Relaxed crystal structures

BeFeF4 (I-4), relaxed in r2SCAN+U:
{"group": "I-4", "cell": {"a": 4.846, "c": 8.626}, "sites": [["Fe", "2a", 0, 0, 0], ["Be", "2c", 0, 0.5, 0.25], ["F", "8g", 0.1353, 0.2764, 0.147]]}

FeSn2F6 (C2), relaxed in r2SCAN+U:
{"group": "C2", "cell": {"a": 11.857, "b": 5.684, "c": 5.026, "beta": 119.95}, "sites": [["Fe", "2a", 0, 0, 0], ["Sn", "4c", 0.6711, 0.8884, 0.6534], ["F", "4c", 0.1256, 0.2404, -0.0254], ["F", "4c", 0.858, 0.7659, -0.0429], ["F", "4c", 0.8668, 0.0411, 0.5232]]}

FeIn2F4 (I4/mmm), relaxed in r2SCAN+U:
{"group": "I4/mmm", "cell": {"a": 4.207, "c": 13.579}, "sites": [["Fe", "2a", 0, 0, 0], ["In", "4e", 0, 0, 0.3544], ["F", "4c", 0, 0.5, 0], ["F", "4e", 0, 0, 0.1464]]}

FeThF6 (P-1), relaxed in r2SCAN+U:
{"group": "P-1", "cell": {"a": 5.343, "b": 5.37, "c": 5.963, "alpha": 64.14, "beta": 64.38, "gamma": 61.24}, "sites": [["Fe", "1a", 0, 0, 0], ["Th", "1h", 0.5, 0.5, 0.5], ["F", "2i", 0.096, 0.3825, 0.7544], ["F", "2i", 0.2324, 0.8993, 0.2397], ["F", "2i", 0.3802, 0.7721, 0.7521]]}

FeSn2F6 (P1), relaxed in r2SCAN+U:
{"group": "P1", "cell": {"a": 5.173, "b": 4.936, "c": 6.129, "alpha": 97.24, "beta": 108.11, "gamma": 95.76}, "sites": [["Fe", "1a", 0, 0, 0], ["Sn", "1a", 0.6636, 0.5638, 0.2823], ["Sn", "1a", 0.3242, 0.2155, 0.6227], ["F", "1a", 0.2871, 0.362, 0.0429], ["F", "1a", 0.7445, 0.6336, 0.9838], ["F", "1a", 0.7927, 0.177, 0.2187], ["F", "1a", 0.1956, 0.8825, 0.7552], ["F", "1a", 0.2544, 0.9167, 0.303], ["F", "1a", 0.7136, 0.0939, 0.7235]]}
